Relaxed surfaces of Li2MoO4 (R-3)

Miller indices refer to the conventional cell with roughly a = 14.3 Å, c = 9.6 Å. A slab's termination, or an adsorbate's site, needn't be the most stable one. Unless it was free, the lattice is the bulk crystal's, which may come from another functional.

A (21-31) slab (36 Li, 18 Mo and 72 O atoms), relaxed in r2SCAN:
126
Lattice="8.8524 0 0 0.7134 15.1497 0 0 0 26.9117" pbc="T T F"
O 2.042 2.146 7.5
O 8.617 12.992 7.735
Li 1.161 14.234 7.738
O 2.73 7.796 7.837
O 5.541 8.403 7.768
Li 3.733 1.513 7.932
Li 2.112 6.07 7.944
O 8.335 3.217 8.036
Li 7.011 9.5 7.982
O 5.022 2.843 8.105
O 8.677 8.714 8.303
O 2.796 13.309 8.324
Li 2.415 11.387 8.551
Mo 0.748 2.2 8.676
Li 7.862 4.888 8.679
Mo 4.076 8.507 8.714
O 0.187 0.514 8.94
O 3.247 4.945 8.89
O 3.788 10.245 9.045
O 6.889 11.082 9.052
O 0.532 6.043 9.172
Mo 8.268 12.192 9.246
Mo 4.756 4.092 9.281
O 6.14 5.216 9.354
O 3.383 0.494 9.536
Mo 9.023 7.746 9.698
O 0.89 11.298 9.652
Mo 3.472 14.006 9.816
Li 5.215 11.136 10.051
O 1.277 2.953 10.209
Li 1.81 4.811 10.213
O 4.35 7.635 10.237
O 4.803 13.01 10.402
O 7.957 13.42 10.491
O 1.49 8.448 10.646
Li 5.956 6.676 10.666
O 7.572 7.777 10.711
Li 9.314 14.851 10.678
O 4.547 3.325 10.865
O 2.208 14.001 11.039
Li 3.952 1.52 11.141
Li 1.287 10.313 11.246
Li 6.285 13.734 11.482
Li 2.97 7.453 11.554
O 5.423 10.162 11.745
O 2.284 5.67 11.867
O 5.429 0.501 11.983
O 8.257 1.072 11.982
Li 0.953 2.262 11.999
Li 7.11 9.203 12.007
O 8.471 10.624 12.25
O 2.758 11.057 12.258
O 2.583 1.334 12.497
O 5.678 5.936 12.47
Li 5.091 4.052 12.556
Li 2.363 12.925 12.655
Mo 6.763 1.205 12.918
Mo 4.101 10.11 12.915
O 6.665 12.731 13.1
O 3.551 8.442 13.165
O 6.484 2.915 13.279
O 0.777 3.743 13.347
Mo 2.111 4.9 13.452
Mo 8.168 11.883 13.46
O 0.649 13.041 13.565
O 3.795 13.869 13.633
O 6.728 8.342 13.746
O 3.614 4.053 13.811
Mo 2.803 0.429 13.994
Mo 6.178 6.674 13.997
Li 7.916 3.858 14.257
O 6.982 0.3 14.414
O 4.601 10.847 14.441
Li 5.188 12.732 14.356
O 7.521 5.726 14.653
O 1.809 6.16 14.662
O 1.309 0.562 14.93
O 4.136 1.133 14.928
Li 3.169 7.581 14.904
Li 9.326 14.521 14.912
O 7.995 11.114 15.045
O 4.856 6.622 15.166
Li 3.994 3.05 15.43
Li 7.309 9.33 15.357
Li 8.992 6.47 15.666
Li 5.614 0.114 15.771
O 8.071 2.783 15.873
O 5.732 13.458 16.046
Li 0.966 1.932 16.234
O 2.707 9.007 16.201
Li 4.323 10.107 16.246
O 8.789 8.335 16.266
O 2.322 3.363 16.42
O 5.476 3.773 16.509
O 5.929 9.149 16.674
Li 8.47 11.972 16.698
O 9.002 13.831 16.703
Li 5.064 5.648 16.86
Mo 6.807 2.778 17.096
Mo 1.257 9.038 17.213
O 0.537 5.485 17.26
O 6.183 1.14 17.376
O 4.139 11.568 17.558
Mo 5.523 12.691 17.631
Mo 2.011 4.592 17.666
O 0.895 10.74 17.74
O 3.39 5.701 17.86
O 6.491 6.538 17.866
O 0.526 1.119 17.971
O 7.032 11.838 18.021
Mo 6.203 8.276 18.198
Li 2.417 11.896 18.233
Mo 9.531 14.583 18.236
Li 7.864 5.396 18.361
O 7.483 3.475 18.588
O 1.602 8.069 18.609
O 5.257 13.941 18.806
Li 3.268 7.283 18.93
O 1.944 13.566 18.876
Li 5.833 0.121 18.98
Li 8.167 10.713 18.968
O 4.738 8.38 19.144
O 7.549 8.987 19.075
Li 0.266 2.549 19.174
O 1.662 3.792 19.177
O 8.237 14.637 19.412

A (11-20) slab (24 Li, 12 Mo and 48 O atoms), relaxed in r2SCAN:
84
Lattice="8.8524 0 0 3.4264 8.9025 0 0 0 29.0579" pbc="T T F"
O 7.578 1.473 7.466
O 2.269 1.807 7.698
O 3.283 4.533 7.684
Li 1.657 0.403 8.72
Mo 2.762 3.175 8.657
Li 3.867 5.963 8.655
Mo 7.458 1.378 9.156
Li 9.676 7.311 9.306
O 6.116 0.254 9.569
O 8.994 0.678 9.75
O 4.091 2.668 9.737
O 1.424 3.678 9.728
O 8.186 6.191 9.683
O 7.19 3.026 9.845
O 5.347 5.735 9.844
O 11.4 6.653 9.829
O 6.411 8.445 9.815
Li 8.566 4.311 9.956
Li 4.446 0.876 10.257
Li 5.484 3.782 10.315
Mo 6.671 6.791 10.372
Li 0.49 0.645 11.624
Li 1.661 3.564 11.624
Mo 2.735 6.587 11.591
O 8.683 4.199 12.132
O 2.988 4.926 12.135
O 6.86 6.723 12.123
O 4.051 7.638 12.136
O 4.555 0.765 12.219
O 5.819 3.702 12.246
O 7.645 1.411 12.304
O 1.895 1.778 12.319
O 10.063 7.171 12.266
Mo 7.398 3.109 12.74
Li 6.277 0.103 12.772
Li 8.562 6.082 12.846
Mo 3.268 1.267 13.31
Li 4.365 4.279 13.361
Li 5.494 7.192 13.422
O 3.798 2.644 14.291
O 6.197 8.802 14.322
O 7.414 3.177 14.505
O 4.865 5.726 14.553
O 6.082 0.101 14.736
O 8.481 6.258 14.767
Li 6.785 1.71 15.636
Li 7.914 4.624 15.697
Mo 9.011 7.636 15.748
Li 3.717 2.821 16.212
Mo 4.88 5.793 16.318
Li 6.002 8.799 16.286
O 10.384 7.124 16.739
O 2.215 1.732 16.792
O 6.46 5.201 16.812
O 4.634 7.492 16.754
O 7.723 8.137 16.839
O 8.228 1.265 16.922
O 5.419 2.18 16.935
O 9.291 3.976 16.923
O 3.595 4.703 16.925
Li 10.618 5.338 17.434
Li 11.789 8.258 17.434
Mo 9.544 2.315 17.467
Mo 5.608 2.111 18.686
Li 6.795 5.12 18.743
Li 7.833 8.026 18.801
Li 3.713 4.591 19.102
O 5.868 0.457 19.243
O 0.879 2.249 19.229
O 6.932 3.167 19.214
O 5.089 5.876 19.213
O 10.855 5.225 19.33
O 8.188 6.235 19.321
O 3.284 8.225 19.308
O 4.093 2.711 19.375
O 6.162 8.649 19.489
Li 2.602 1.592 19.752
Mo 4.821 7.524 19.902
Li 10.622 8.499 20.338
Li 8.412 2.939 20.403
Mo 9.517 5.728 20.401
O 8.996 4.37 21.374
O 10.01 7.095 21.36
O 4.701 7.43 21.592

A (01-12) slab (36 Li, 18 Mo and 72 O atoms), relaxed in r2SCAN:
126
Lattice="8.8524 0 0 0 14.3096 0 0 0 28.2832" pbc="T T F"
O 6.279 0.325 7.319
Li 5.793 12.935 7.486
Li 0.799 7.56 7.683
O 0.653 5.525 7.826
O 3.456 4.703 7.964
O 0.106 9.243 8.029
O 7.997 2.473 8.09
Li 3.88 2.937 8.309
Li 8.2 4.286 8.408
Mo 6.781 1.361 8.655
O 2.452 7.313 8.735
Mo 2.17 5.565 8.764
O 2.701 12.024 8.805
O 2.348 2.112 8.962
O 5.551 12.15 9.106
O 5.388 2.304 9.233
O 5.799 6.9 9.337
O 8.595 11.8 9.39
Li 1.189 13.004 9.359
Li 5.725 8.725 9.463
Mo 8.767 10.038 9.576
O 4.156 9.699 9.654
Mo 4.039 11.46 9.767
O 7.4 0.349 9.991
O 7.613 4.839 10.136
Li 2.802 8.444 10.201
Li 7.069 12.739 10.216
O 7.273 9.428 10.3
O 1.902 4.998 10.429
Mo 1.994 1.654 10.606
O 1.27 9.62 10.643
Mo 6.254 5.855 10.655
O 1.767 14.199 10.683
Li 5.032 2.862 11.071
O 4.895 4.807 11.091
O 0.5 2.424 11.158
Li 0.223 4.313 11.265
O 3.848 11.947 11.456
Li 7.884 1.286 11.677
O 3.342 2.104 11.67
Li 3.232 5.477 11.787
O 3.495 7.464 11.795
O 6.754 6.852 12.046
Li 7.063 8.794 12.103
O 6.929 12.216 12.131
Li 2.417 13.096 12.122
O 6.44 2.386 12.381
Li 1.217 10.051 12.571
O 0.909 11.962 12.611
O 5.354 9.499 12.681
Li 5.248 11.437 12.751
O 8.438 0.116 13.167
O 0.036 4.748 13.182
Mo 4.028 8.441 13.173
Mo 8.259 12.672 13.208
O 8.446 9.304 13.401
Li 3.197 1.645 13.563
O 2.866 4.972 13.619
Li 7.384 5.922 13.647
O 2.683 9.465 13.696
O 3.018 14.022 13.749
Mo 6.192 2.908 14.052
O 6 4.66 14.105
O 1.566 2.494 14.178
Mo 1.374 4.247 14.231
O 4.548 7.443 14.535
Li 0.182 1.233 14.636
O 4.884 12 14.587
O 4.7 2.183 14.664
Li 4.369 5.51 14.72
O 7.973 12.161 14.882
O 7.53 2.407 15.101
O 7.981 7.038 15.116
Mo 8.159 8.792 15.075
Mo 3.538 13.023 15.11
Li 2.318 10.027 15.532
O 2.212 11.965 15.602
O 6.657 9.503 15.672
Li 6.349 11.414 15.712
O 1.126 4.768 15.902
O 0.812 0.303 16.237
Li 5.149 8.369 16.161
O 0.637 9.248 16.152
Li 0.503 12.671 16.18
Li 4.334 1.678 16.496
O 4.071 14 16.489
O 4.224 5.051 16.614
Li 8.535 5.869 16.606
O 3.718 9.518 16.827
Li 7.343 2.842 17.018
O 7.067 4.73 17.126
O 2.671 2.348 17.192
Li 2.534 4.293 17.212
Mo 1.313 1.3 17.628
O 5.799 7.265 17.601
O 6.296 11.844 17.64
Mo 5.572 5.501 17.678
O 5.664 2.157 17.854
O 0.293 12.036 17.984
O 8.806 2.316 18.147
Li 0.497 8.725 18.067
Li 4.764 13.02 18.083
O 0.166 6.805 18.292
Mo 3.527 10.004 18.516
O 3.41 11.765 18.629
Mo 7.651 11.426 18.707
Li 1.841 12.739 18.82
O 1.767 0.255 18.946
Li 6.377 8.46 18.924
O 7.824 9.665 18.893
O 2.178 4.851 19.05
O 2.015 9.315 19.177
O 5.218 5.043 19.321
Mo 5.396 1.59 19.519
O 4.865 9.44 19.478
O 5.115 14.152 19.548
Mo 0.785 5.794 19.628
Li 8.219 2.868 19.875
Li 3.686 4.218 19.974
O 8.422 4.682 20.193
O 4.11 2.451 20.319
O 7.46 12.221 20.255
O 6.913 1.63 20.457
Li 6.767 13.904 20.6
Li 1.773 8.529 20.797
O 1.287 6.83 20.965

A (3-1-21) slab (36 Li, 18 Mo and 72 O atoms), relaxed in r2SCAN:
126
Lattice="8.8524 0 0 -0.7134 15.1497 0 0 0 27.28" pbc="T T F"
Li 1.754 0.822 7.514
O -0.261 11.226 7.533
O 6.274 1.009 7.611
O 3.43 1.432 7.581
O 2.941 7.076 7.57
Li 2.084 8.764 7.713
Li 4.961 8.734 8.14
O 3.487 9.89 8.414
Mo 4.793 0.823 8.503
O 6.72 9.221 8.52
O 0.615 14.583 8.625
Mo 8.225 10.153 8.811
Li 7.194 2.131 8.872
O 7.463 3.977 8.904
O 4.01 4.687 8.858
Li 2.084 13.436 8.937
O 3.775 14.265 8.943
O 0.726 8.978 8.963
Mo 3.443 6.31 9.072
O 6.816 13.677 9.191
O 4.767 7.388 9.668
Mo 8.129 14.595 9.823
Li 6.555 7.873 9.882
O 5.095 1.78 9.991
Mo 3.321 10.649 10.011
O 2.022 11.851 9.996
Li 5.134 13.347 9.972
O 8.337 1.136 10.059
O 7.868 6.584 10.134
O 2.124 6.311 10.261
Li 0.686 7.568 10.276
Li 4.518 3.604 10.395
Mo 7.536 4.85 10.406
O 8.028 11.009 10.363
O 4.835 11.469 10.369
O 5.973 4.636 11.21
O 3.092 9.421 11.263
Li 6.4 10.798 11.337
Li 0.503 12 11.285
O -0.133 13.869 11.336
O -0.021 4.117 11.375
Li 4.477 8.053 11.511
Li 1.71 4.971 11.603
Li 5.606 1.017 11.727
Li 8.638 2.196 11.689
O 6.324 8.767 11.711
O 5.435 14.252 11.716
O 3.095 3.575 11.772
O 0.311 8.348 12.038
O 1.312 1.485 12.627
O 6.974 2.01 12.693
Li 1.768 9.418 12.685
Mo 7.598 8.119 12.797
Li 5.606 5.409 12.923
O 4.219 6.757 12.9
Mo 2.806 2.348 13.011
O 1.236 11.253 12.968
O 6.487 11.823 12.986
O 4.136 1.175 13.056
Li 0.142 14.816 13.062
O 7.326 6.417 13.185
Mo 5.977 13.505 13.224
O 1.562 5.828 13.358
O 7.29 14.446 13.922
Mo 2.875 6.769 14.056
O 1.527 13.857 14.095
O 5.43 3.949 14.224
Li -0.142 5.458 14.218
Mo 6.759 2.776 14.269
O 2.365 8.451 14.294
O 7.616 9.021 14.312
O 4.633 13.517 14.38
Li 3.247 14.865 14.357
Mo 1.255 12.155 14.483
O 2.591 3.114 14.587
Li 7.084 10.856 14.595
O 8.254 3.64 14.653
O -0.311 11.926 15.242
O 6.47 1.549 15.508
Li 0.928 2.928 15.591
Li 3.96 4.107 15.553
O 3.417 6.022 15.564
O 2.529 11.507 15.569
Li 7.855 0.154 15.677
Li 4.375 12.221 15.769
O 0.735 1.007 15.905
O 0.133 6.405 15.944
Li 2.452 9.476 15.943
Li 8.349 8.274 15.995
O 5.76 10.853 16.017
O 3.593 0.489 16.07
Mo 2.03 0.274 16.874
Li 5.048 1.52 16.885
O 4.018 8.805 16.911
O 0.824 9.265 16.917
Li 8.166 12.706 17.004
O 6.729 13.963 17.019
O 0.985 13.69 17.146
O 1.229 3.989 17.221
O 4.47 3.345 17.289
Li 3.718 6.927 17.308
O 6.831 8.423 17.284
Mo 5.532 9.625 17.269
Li 2.298 12.401 17.398
Mo 0.723 5.679 17.457
O 4.085 12.886 17.612
O 2.037 6.597 18.089
Mo 5.409 13.964 18.208
O 5.077 6.009 18.337
Li 6.768 6.838 18.343
O 8.127 11.296 18.317
O 5.556 0.437 18.422
O 2.102 1.148 18.376
Li 2.372 2.993 18.408
Mo 0.627 10.121 18.469
O 8.238 5.691 18.655
Mo 4.773 4.301 18.777
O 2.133 11.053 18.76
O 5.365 10.384 18.866
Li 3.891 11.54 19.14
Li 6.768 11.51 19.567
O 6.136 3.692 19.699
O 3.292 4.115 19.669
O 0.261 9.048 19.747
O 5.911 13.198 19.71
Li 7.812 4.302 19.766
